Relaxed structures: Os on Si(001)

The contact is strained to fit the semiconductor's face, in one or more orientations, and the learned potential PET-MAD chose the terminations. DFT then relaxed each cell, with the semiconductor's middle held.

A periodic cell with two interfaces (Os70Si83), relaxed in r2SCAN:
153
Lattice="3.8464 3.8464 0 -11.5393 7.6929 0 2.0747 -1.7557 35.0958" pbc="T T T"
Si 0 1.923 0.68
Si -7.693 5.77 0.68
Si -3.846 5.77 0.68
Si 0 5.77 0.68
Si -7.693 9.616 0.68
Si -1.923 1.923 2.04
Si 1.923 1.923 2.04
Si -5.77 5.77 2.04
Si -1.923 5.77 2.04
Si -5.77 9.616 2.04
Si -5.77 3.846 3.4
Si -1.923 3.846 3.4
Si 1.923 3.846 3.4
Si -9.616 7.693 3.4
Si -5.77 7.693 3.4
Si 0 0 4.76
Si -3.846 3.846 4.76
Si 0 3.846 4.76
Si -7.693 7.693 4.76
Si -3.846 7.693 4.76
Si -7.649 5.751 5.994
Si -0.042 1.905 6.095
Si -3.937 5.805 6.097
Si -0.013 5.786 6.211
Si -7.62 9.604 6.186
Si 1.898 1.823 7.391
Si -5.576 9.53 7.445
Si -1.999 5.471 7.519
Si -6.02 5.493 7.588
Si -1.527 1.627 7.919
Os -4.044 6.524 8.403
Os 0.124 5.933 8.709
Si -9.32 7.615 8.724
Si -1.095 3.728 8.865
Si -1.817 7.429 8.986
Si -3.372 4.404 9.346
Si -0.186 0.427 9.532
Si -6.668 6.834 9.512
Si 1.68 2.527 9.586
Si -4.778 8.657 9.567
Os -8.231 8.449 10.741
Os -1.842 2.081 10.769
Os 0.159 4.01 10.822
Os -5.042 5.303 10.812
Os -6.323 10.397 10.787
Os -3.19 7.205 10.916
Os -0.554 6.535 11.502
Os 0.734 1.441 11.579
Os 2.688 3.378 11.601
Os -2.463 4.639 11.579
Os -7.625 5.915 11.584
Os -5.744 7.862 11.635
Os -0.866 3.062 13.11
Os -5.993 4.327 13.142
Os 1.077 4.99 13.131
Os -9.204 7.532 13.094
Os -4.077 6.218 13.157
Os -7.305 9.465 13.156
Os -0.225 0.497 13.911
Os 1.695 2.408 13.917
Os -3.423 3.677 13.877
Os -1.489 5.608 13.889
Os -6.653 6.868 13.925
Os -4.73 8.806 13.915
Os -1.834 2.092 15.497
Os 0.093 4.017 15.492
Os -5.034 5.271 15.499
Os -3.11 7.198 15.494
Os -8.243 8.486 15.484
Os -6.318 10.414 15.485
Os 0.737 1.443 16.26
Os 2.658 3.369 16.254
Os -2.473 4.645 16.263
Os -7.61 5.921 16.257
Os -0.553 6.573 16.255
Os -5.681 7.85 16.253
Os -0.866 3.049 17.84
Os -6.002 4.312 17.85
Os 1.058 4.97 17.822
Os -4.075 6.235 17.836
Os -9.212 7.535 17.825
Os -7.286 9.463 17.819
Os -0.228 0.469 18.606
Os 1.698 2.409 18.612
Os -3.416 3.66 18.626
Os -1.489 5.6 18.623
Os -6.648 6.89 18.603
Os -4.725 8.821 18.606
Os -3.103 7.19 20.148
Os -1.823 2.054 20.24
Os 0.093 4.048 20.226
Os -5.027 5.258 20.172
Os -10.183 6.578 20.206
Os -8.263 8.507 20.189
Os 0.742 1.457 20.883
Os -2.459 4.601 20.919
Os -7.514 5.877 20.889
Os -5.76 7.908 20.855
Os -4.403 2.765 20.981
Os 2.638 3.359 20.951
Os -0.928 3.099 22.504
Os -6.098 4.222 22.51
Si -3.984 6.188 22.459
Os -9.017 7.355 22.546
Os 4.21 1.84 22.564
Os 1.169 4.939 22.638
Si -0.129 0.5 22.979
Si -4.628 8.805 22.958
Si -1.388 5.53 23.051
Os 1.557 2.298 23.263
Os -6.18 6.923 23.273
Os -3.46 3.975 23.466
Si 3.007 0.914 24.52
Si -10.019 6.469 24.609
Si -1.74 2.75 24.718
Si -5.576 4.912 24.692
Si 1.74 4.039 24.964
Si -5.484 8.109 25.257
Si -3.617 4.042 25.962
Si 0.049 0.065 26.129
Si -0.139 3.871 26.319
Si -3.422 7.948 26.285
Si -7.451 7.936 26.489
Si -3.581 5.914 27.502
Si 0.055 5.954 27.485
Si 0.15 1.968 27.598
Si 3.936 2.175 27.737
Si -7.522 5.935 27.694
Si -1.824 2.054 28.906
Si -5.538 5.951 28.947
Si 2.014 2.084 29.024
Si -1.757 5.945 28.976
Si -5.629 9.798 29.01
Si 2.075 0.167 30.336
Si -5.618 4.014 30.336
Si -1.772 4.014 30.336
Si 2.075 4.014 30.336
Si -5.618 7.86 30.336
Si 0.151 0.167 31.696
Si -3.695 4.014 31.696
Si 0.151 4.014 31.696
Si -7.541 7.86 31.696
Si -3.695 7.86 31.696
Si 0.151 2.091 33.056
Si 3.998 2.091 33.056
Si -7.541 5.937 33.056
Si -3.695 5.937 33.056
Si 0.151 5.937 33.056
Si -1.772 2.091 34.416
Si 2.075 2.091 34.416
Si -5.618 5.937 34.416
Si -1.772 5.937 34.416
Si -5.618 9.784 34.416

A periodic cell with two interfaces (Os65Si78), relaxed in r2SCAN:
143
Lattice="3.8464 7.6929 0 -7.6929 3.8464 0 3.5794 2.1932 31.8467" pbc="T T T"
Si 0 1.923 0.68
Si -3.846 5.77 0.68
Si 0 5.77 0.68
Si -3.846 9.616 0.68
Si 0 9.616 0.68
Si -1.923 1.923 2.04
Si -5.77 5.77 2.04
Si -1.923 5.77 2.04
Si 1.923 5.77 2.04
Si -1.923 9.616 2.04
Si -5.77 3.846 3.4
Si -1.923 3.846 3.4
Si 1.923 3.846 3.4
Si -1.923 7.693 3.4
Si 1.923 7.693 3.4
Si -3.846 3.846 4.76
Si 0 3.846 4.76
Si -3.846 7.693 4.76
Si 0 7.693 4.76
Si 3.846 7.693 4.76
Si -0.356 1.979 6.017
Si -3.859 9.619 6.078
Si -3.714 5.784 6.244
Si -0.054 5.792 6.218
Si -0.235 9.526 6.255
Si -1.997 3.907 6.478
Si -2.345 8.022 7.204
Si 1.838 6.505 7.447
Si 1.768 8.882 7.503
Os -1.786 5.792 7.905
Si -5.127 5.483 8.092
Si 0.25 2.673 8.162
Si -1.265 9.801 8.438
Os -3.784 9.522 8.525
Si -2.667 3.482 8.703
Si 2.233 3.94 8.652
Si 4.496 8.023 8.733
Si -0.318 7.491 8.76
Os 2.632 9.393 9.797
Os -4.807 3.919 9.896
Os 0.161 4.377 9.921
Os 1.522 6.773 10.044
Si -3.695 6.14 10.406
Si -2.458 8.771 10.521
Os 0.05 9.096 10.722
Os -1.226 6.508 10.783
Os 1.397 2.108 10.857
Os -2.349 4.005 10.93
Os 2.735 4.552 10.872
Os 4.024 7.185 10.878
Os 0.784 5.56 12.34
Os 2.073 8.169 12.305
Os -0.497 3.022 12.405
Os -1.762 10.113 12.443
Os -4.348 4.934 12.468
Os -3.078 7.483 12.505
Os -0.476 7.816 13.071
Os 4.625 8.488 13.146
Os 0.79 10.376 13.122
Os 2.031 3.326 13.152
Os -1.766 5.252 13.183
Os 3.34 5.923 13.162
Os 0.142 4.292 14.726
Os 1.425 6.884 14.698
Os -2.411 8.796 14.702
Os 2.698 9.426 14.719
Os -1.133 11.357 14.739
Os -3.71 6.22 14.763
Os 1.412 2.049 15.548
Os -2.416 3.972 15.529
Os 2.702 4.649 15.503
Os -1.118 6.554 15.5
Os 3.984 7.18 15.503
Os 0.138 9.104 15.498
Os -0.508 3.016 17.119
Os -4.336 4.96 17.111
Os 0.8 5.604 17.1
Os -3.043 7.528 17.057
Os 2.069 8.151 17.051
Os -1.797 10.049 17.09
Os 2.071 3.361 17.843
Os -1.757 5.288 17.828
Os 3.344 5.893 17.847
Os -0.487 7.836 17.83
Os 0.761 10.369 17.816
Os 4.623 8.453 17.851
Os -3.66 6.315 19.348
Os 1.453 6.878 19.339
Os 0.156 4.282 19.421
Os -2.487 8.76 19.423
Os 2.712 9.426 19.357
Os -1.219 11.268 19.38
Os 1.494 2.041 20.134
Os -2.535 4.021 20.074
Os -1.105 6.609 20.238
Os 0.21 9.085 20.236
Os 2.72 4.595 20.312
Os 3.912 7.164 20.284
Si -4.297 5.207 21.364
Si -1.753 9.999 21.42
Si 1.07 5.938 21.47
Si -1.084 4.836 21.745
Si 1.984 10.131 21.683
Si 4.117 8.883 22.052
Si -0.41 7.886 22.203
Os 0.831 3.548 22.255
Os -2.694 7.812 22.42
Os 1.88 7.948 22.532
Si 2.801 4.578 22.95
Os 4.27 6.689 23.001
Os 0.87 11.835 23.054
Si -1.46 11.674 23.631
Si -0.794 4.01 24.033
Si -2.375 6.205 24.213
Si 1.521 9.67 24.224
Si 1.605 2.279 24.347
Si 1.852 6.344 24.342
Si -2.167 9.133 24.438
Si -0.268 6.021 25.567
Si -4.145 6.084 25.745
Si 3.677 6.084 25.746
Si -0.275 9.831 25.694
Si 3.542 9.869 25.715
Si -0.267 4.116 27.087
Si 3.579 4.116 27.087
Si -0.267 7.963 27.087
Si 3.579 7.963 27.087
Si -0.267 11.809 27.087
Si 1.656 4.116 28.447
Si -2.19 7.963 28.447
Si 1.656 7.963 28.447
Si 5.503 7.963 28.447
Si 1.656 11.809 28.447
Si -2.19 6.04 29.807
Si 1.656 6.04 29.807
Si -2.19 9.886 29.807
Si 1.656 9.886 29.807
Si 5.503 9.886 29.807
Si -4.113 6.04 31.167
Si -0.267 6.04 31.167
Si 3.579 6.04 31.167
Si -0.267 9.886 31.167
Si 3.579 9.886 31.167

A periodic cell with two interfaces (Os43Si51), relaxed in r2SCAN:
94
Lattice="3.8464 3.8464 0 -7.6929 3.8464 0 4.7125 0.7238 33.994" pbc="T T T"
Si 0 1.923 0.68
Si -3.846 5.77 0.68
Si 0 5.77 0.68
Si -1.923 1.923 2.04
Si 1.923 1.923 2.04
Si -1.923 5.77 2.04
Si -5.77 3.846 3.4
Si -1.923 3.846 3.4
Si 1.923 3.846 3.4
Si -3.846 3.846 4.76
Si 0 3.846 4.76
Si 3.846 3.846 4.76
Si 0.025 1.928 6.131
Si -0.003 5.739 6.101
Si -3.856 5.795 6.141
Si -1.923 1.915 7.44
Si 1.937 1.945 7.548
Si -1.911 5.829 7.459
Si -2.678 3.751 8.696
Si -5.069 3.93 8.825
Si 1.816 3.901 8.911
Si -0.334 3.715 9.88
Os -1.83 5.704 9.931
Si 3.418 2.282 10.309
Si 0.625 5.921 10.332
Os 2.158 4.118 11.367
Si -0.174 2.148 11.776
Si -1.161 6.958 11.918
Si -3.004 4.862 11.988
Os -0.626 4.488 12.34
Os 2.215 1.594 12.393
Os -2.638 2.588 12.555
Si 4.182 3.723 12.694
Os -2.175 5.984 14.015
Os 0.772 3.061 14.059
Os 2.69 4.986 14.129
Os -4.069 4.038 14.191
Os 0.231 5.456 14.837
Os 3.135 2.58 14.937
Os -1.634 3.571 14.851
Os 5.095 4.548 14.94
Os -0.218 2.135 16.497
Os 1.69 4.049 16.485
Os -3.08 4.989 16.512
Os -1.17 6.907 16.519
Os 2.188 1.645 17.324
Os 4.108 3.551 17.318
Os 1.233 6.439 17.306
Os -0.695 4.52 17.372
Os -4.059 4.04 18.922
Os 2.675 5.001 18.927
Os 0.751 3.075 18.985
Os -2.142 5.966 18.982
Os 3.153 2.596 19.764
Os -1.666 3.552 19.769
Os 5.078 4.521 19.76
Os 0.273 5.489 19.756
Os -0.203 2.133 21.366
Os 1.702 4.035 21.372
Os -3.086 5.011 21.384
Os -1.179 6.908 21.373
Os 2.21 1.615 22.148
Os 4.093 3.587 22.145
Os -0.688 4.518 22.098
Os 1.223 6.439 22.224
Os 0.711 3.07 23.838
Os -2.099 5.969 23.872
Si 3.168 2.666 24.205
Si 5.015 4.498 24.233
Os -0.185 7.895 24.181
Si -1.651 3.594 24.257
Os 2.636 4.991 24.294
Si 0.229 5.418 24.35
Os 2.134 1.658 26.121
Si -0.182 2.584 26.1
Si -3.132 5.239 26.065
Si -1.245 6.921 26.155
Os 1.163 6.367 26.432
Si 2.505 4.128 26.581
Si 0.231 4.564 27.939
Si 4.548 4.575 27.881
Si -2.163 4.582 28.083
Si 0.866 2.647 29.234
Si 4.712 2.647 29.234
Si 0.866 6.493 29.234
Si 2.789 2.647 30.594
Si -1.057 6.493 30.594
Si 2.789 6.493 30.594
Si -1.057 4.57 31.954
Si 2.789 4.57 31.954
Si 6.636 4.57 31.954
Si -2.98 4.57 33.314
Si 0.866 4.57 33.314
Si 4.712 4.57 33.314
